Relaxed structures: R-3m Y2C(0001) on Fm-3m Li2O(111)

7 cells of Y2C(0001) on 9 of Li2O(111), with [5-4-10] along [10-1]; the film is strained by +1.4% and +1.4% in the plane and −0.7% along its normal. The learned potential PET-MAD placed the film on the substrate, for up to three pairs of terminations. DFT then relaxed up to 6 Å on each side of the interface, with the rest of the substrate held and the rest of the film rigid, and the same atoms of each slab alone.

The interface (14 C, 126 Li, 63 O and 28 Y atoms), relaxed in r2SCAN+rVV10:
231
Lattice="9.6832 0 0 -4.8416 8.3859 0 0 0 43.2" pbc="T T F"
Li 0.002 1.861 7.334
Li 3.23 1.861 7.334
Li 6.457 1.861 7.334
Li -1.612 4.657 7.334
Li 1.616 4.657 7.334
Li 4.844 4.657 7.334
Li -3.226 7.452 7.334
Li 0.002 7.452 7.334
Li 3.23 7.452 7.334
O -1.611 2.794 7.961
O 1.616 2.794 7.961
O 4.844 2.794 7.961
O -3.225 5.589 7.961
O 0.002 5.589 7.961
O 3.23 5.589 7.961
O -4.839 8.385 7.961
O -1.611 8.385 7.961
O 1.616 8.385 7.961
Li 1.618 0.932 8.62
Li 4.846 0.932 8.62
Li 8.074 0.932 8.62
Li 0.004 3.727 8.62
Li 3.232 3.727 8.62
Li 6.46 3.727 8.62
Li -1.61 6.522 8.62
Li 1.618 6.522 8.62
Li 4.846 6.522 8.62
Li 1.614 2.793 9.931
Li 4.842 2.793 9.931
Li 8.07 2.793 9.931
Li 0 5.588 9.931
Li 3.228 5.588 9.931
Li 6.456 5.588 9.931
Li -1.613 8.383 9.931
Li 1.614 8.383 9.931
Li 4.842 8.383 9.931
O 1.619 0.931 10.589
O 4.846 0.931 10.589
O 8.074 0.931 10.589
O 0.005 3.727 10.589
O 3.232 3.727 10.589
O 6.46 3.727 10.589
O -1.609 6.522 10.589
O 1.619 6.522 10.589
O 4.846 6.522 10.589
Li 0.001 1.862 11.235
Li 3.229 1.862 11.235
Li 6.456 1.862 11.235
Li -1.613 4.657 11.235
Li 1.615 4.657 11.235
Li 4.843 4.657 11.235
Li -3.227 7.452 11.235
Li 0.001 7.452 11.235
Li 3.229 7.452 11.235
Li 1.614 0.932 12.54
Li 4.842 0.932 12.54
Li 8.069 0.932 12.54
Li 0 3.727 12.54
Li 3.228 3.727 12.54
Li 6.455 3.727 12.54
Li -1.614 6.522 12.54
Li 1.614 6.522 12.54
Li 4.842 6.522 12.54
O 0 1.863 13.199
O 3.228 1.863 13.199
O 6.455 1.863 13.199
O -1.614 4.659 13.199
O 1.614 4.659 13.199
O 4.842 4.659 13.199
O -3.228 7.454 13.199
O 0 7.454 13.199
O 3.228 7.454 13.199
Li 0 0 13.858
Li 3.228 0 13.858
Li 6.455 0 13.858
Li -1.614 2.795 13.858
Li 1.614 2.795 13.858
Li 4.842 2.795 13.858
Li -3.228 5.591 13.858
Li 0 5.591 13.858
Li 3.228 5.591 13.858
Li 0 1.863 15.176
Li 3.228 1.863 15.176
Li 6.455 1.863 15.176
Li -1.614 4.659 15.176
Li 1.614 4.659 15.176
Li 4.842 4.659 15.176
Li -3.228 7.454 15.176
Li 0 7.454 15.176
Li 3.228 7.454 15.176
O 0 0 15.835
O 3.228 0 15.835
O 6.455 0 15.835
O -1.614 2.795 15.835
O 1.614 2.795 15.835
O 4.842 2.795 15.835
O -3.228 5.591 15.835
O 0 5.591 15.835
O 3.228 5.591 15.835
Li 1.614 0.932 16.494
Li 4.842 0.932 16.494
Li 8.069 0.932 16.494
Li 0 3.727 16.494
Li 3.228 3.727 16.494
Li 6.455 3.727 16.494
Li -1.614 6.522 16.494
Li 1.614 6.522 16.494
Li 4.842 6.522 16.494
Li 0 0 17.811
Li 3.228 0 17.811
Li 6.455 0 17.811
Li -1.614 2.795 17.811
Li 1.614 2.795 17.811
Li 4.842 2.795 17.811
Li -3.228 5.591 17.811
Li 0 5.591 17.811
Li 3.228 5.591 17.811
O 1.614 0.932 18.47
O 4.842 0.932 18.47
O 8.069 0.932 18.47
O 0 3.727 18.47
O 3.228 3.727 18.47
O 6.455 3.727 18.47
O -1.614 6.522 18.47
O 1.614 6.522 18.47
O 4.842 6.522 18.47
Li 0 1.863 19.129
Li 3.228 1.863 19.129
Li 6.455 1.863 19.129
Li -1.614 4.659 19.129
Li 1.614 4.659 19.129
Li 4.842 4.659 19.129
Li -3.228 7.454 19.129
Li 0 7.454 19.129
Li 3.228 7.454 19.129
Li 1.613 0.932 20.445
Li 4.844 0.933 20.444
Li 8.069 0.932 20.445
Li -0.001 3.727 20.445
Li 3.228 3.729 20.444
Li 6.456 3.729 20.445
Li -1.614 6.523 20.445
Li 1.615 6.524 20.445
Li 4.842 6.524 20.445
O -0.003 1.863 21.105
O 3.228 1.865 21.096
O 6.457 1.863 21.105
O -1.615 4.659 21.103
O 1.616 4.66 21.1
O 4.842 4.662 21.103
O -3.23 7.456 21.103
O 0.003 7.456 21.099
O 3.229 7.455 21.109
Li 3.229 0.002 21.754
Li 6.459 0.001 21.762
Li 9.681 0.001 21.761
Li 1.612 2.795 21.753
Li 4.843 2.799 21.756
Li 8.067 2.795 21.761
Li -3.229 5.595 21.759
Li 0.002 5.592 21.754
Li 3.229 5.595 21.76
Li -0.004 1.861 23.09
Li 3.231 1.868 23.073
Li 6.45 1.865 23.093
Li -1.617 4.664 23.084
Li 1.619 4.656 23.08
Li 4.837 4.666 23.089
Li -3.226 7.462 23.088
Li 0.005 7.458 23.08
Li 3.231 7.455 23.104
O 3.229 0.007 23.726
O 1.613 2.799 23.724
O 4.84 2.797 23.734
O 8.062 2.799 23.749
O -3.224 5.601 23.742
O 0.003 5.591 23.723
O -0.001 0.009 23.758
O 3.234 5.591 23.752
O 1.612 8.383 23.753
Li 1.623 0.945 24.385
Li 4.833 0.929 24.396
Li 8.057 0.939 24.408
Li -0.008 3.728 24.37
Li 3.228 3.722 24.398
Li 6.446 3.744 24.388
Li -1.601 6.53 24.375
Li 1.612 6.506 24.391
Li 4.859 6.533 24.411
Y -0.059 0.534 27.987
Y 3.394 1.734 28
Y 6.849 2.938 27.999
Y 0.626 4.133 28.013
Y 4.082 5.326 27.996
Y -2.144 6.524 28.005
Y 1.31 7.729 27.991
C 7.549 0.935 29.171
C 1.323 2.127 29.186
C 4.781 3.334 29.189
C -1.446 4.529 29.191
C 2.011 5.731 29.183
C 5.469 6.926 29.183
C -0.751 8.125 29.19
Y 2.002 0.134 30.645
Y 5.462 1.331 30.643
Y -0.767 2.524 30.642
Y 2.697 3.725 30.647
Y 6.15 4.925 30.647
Y -0.072 6.125 30.648
Y 3.385 7.322 30.637
Y 7.457 0.906 33.933
Y 1.232 2.104 33.933
Y 4.69 3.302 33.933
Y -1.535 4.5 33.933
Y 1.924 5.698 33.933
Y 5.382 6.896 33.933
Y -0.843 8.094 33.933
C 1.918 0.107 35.311
C 5.376 1.306 35.311
C -0.848 2.503 35.311
C 2.61 3.702 35.311
C 6.068 4.899 35.311
C -0.157 6.097 35.311
C 3.301 7.295 35.311
Y -0.153 0.507 36.583
Y 3.305 1.705 36.583
Y 6.763 2.903 36.583
Y 0.538 4.101 36.583
Y 3.997 5.299 36.583
Y -2.228 6.497 36.583
Y 1.23 7.695 36.583

The strained slab of R-3m Y2C(0001) alone (14 C and 28 Y atoms), relaxed in r2SCAN+rVV10:
42
Lattice="9.6832 0 0 -4.8416 8.3859 0 0 0 22.4" pbc="T T F"
Y -0.044 0.566 6.942
Y 3.414 1.764 6.941
Y 6.872 2.962 6.942
Y 0.648 4.16 6.942
Y 4.106 5.357 6.942
Y -2.119 6.556 6.942
Y 1.339 7.753 6.942
C 7.571 0.964 8.122
C 1.346 2.162 8.122
C 4.804 3.36 8.122
C -1.421 4.558 8.122
C 2.037 5.756 8.122
C 5.496 6.954 8.122
C -0.73 8.152 8.122
Y 2.029 0.161 9.585
Y 5.487 1.359 9.585
Y -0.738 2.557 9.585
Y 2.72 3.755 9.585
Y 6.179 4.953 9.585
Y -0.046 6.151 9.585
Y 3.412 7.349 9.585
Y 7.529 0.967 12.878
Y 1.304 2.165 12.878
Y 4.763 3.363 12.878
Y -1.462 4.561 12.878
Y 1.996 5.759 12.878
Y 5.454 6.957 12.878
Y -0.771 8.155 12.878
C 1.99 0.169 14.257
C 5.449 1.367 14.257
C -0.776 2.565 14.257
C 2.682 3.763 14.257
C 6.14 4.961 14.257
C -0.085 6.159 14.257
C 3.374 7.357 14.257
Y -0.081 0.568 15.528
Y 3.377 1.766 15.528
Y 6.836 2.964 15.528
Y 0.611 4.162 15.528
Y 4.069 5.36 15.528
Y -2.156 6.558 15.528
Y 1.302 7.756 15.528
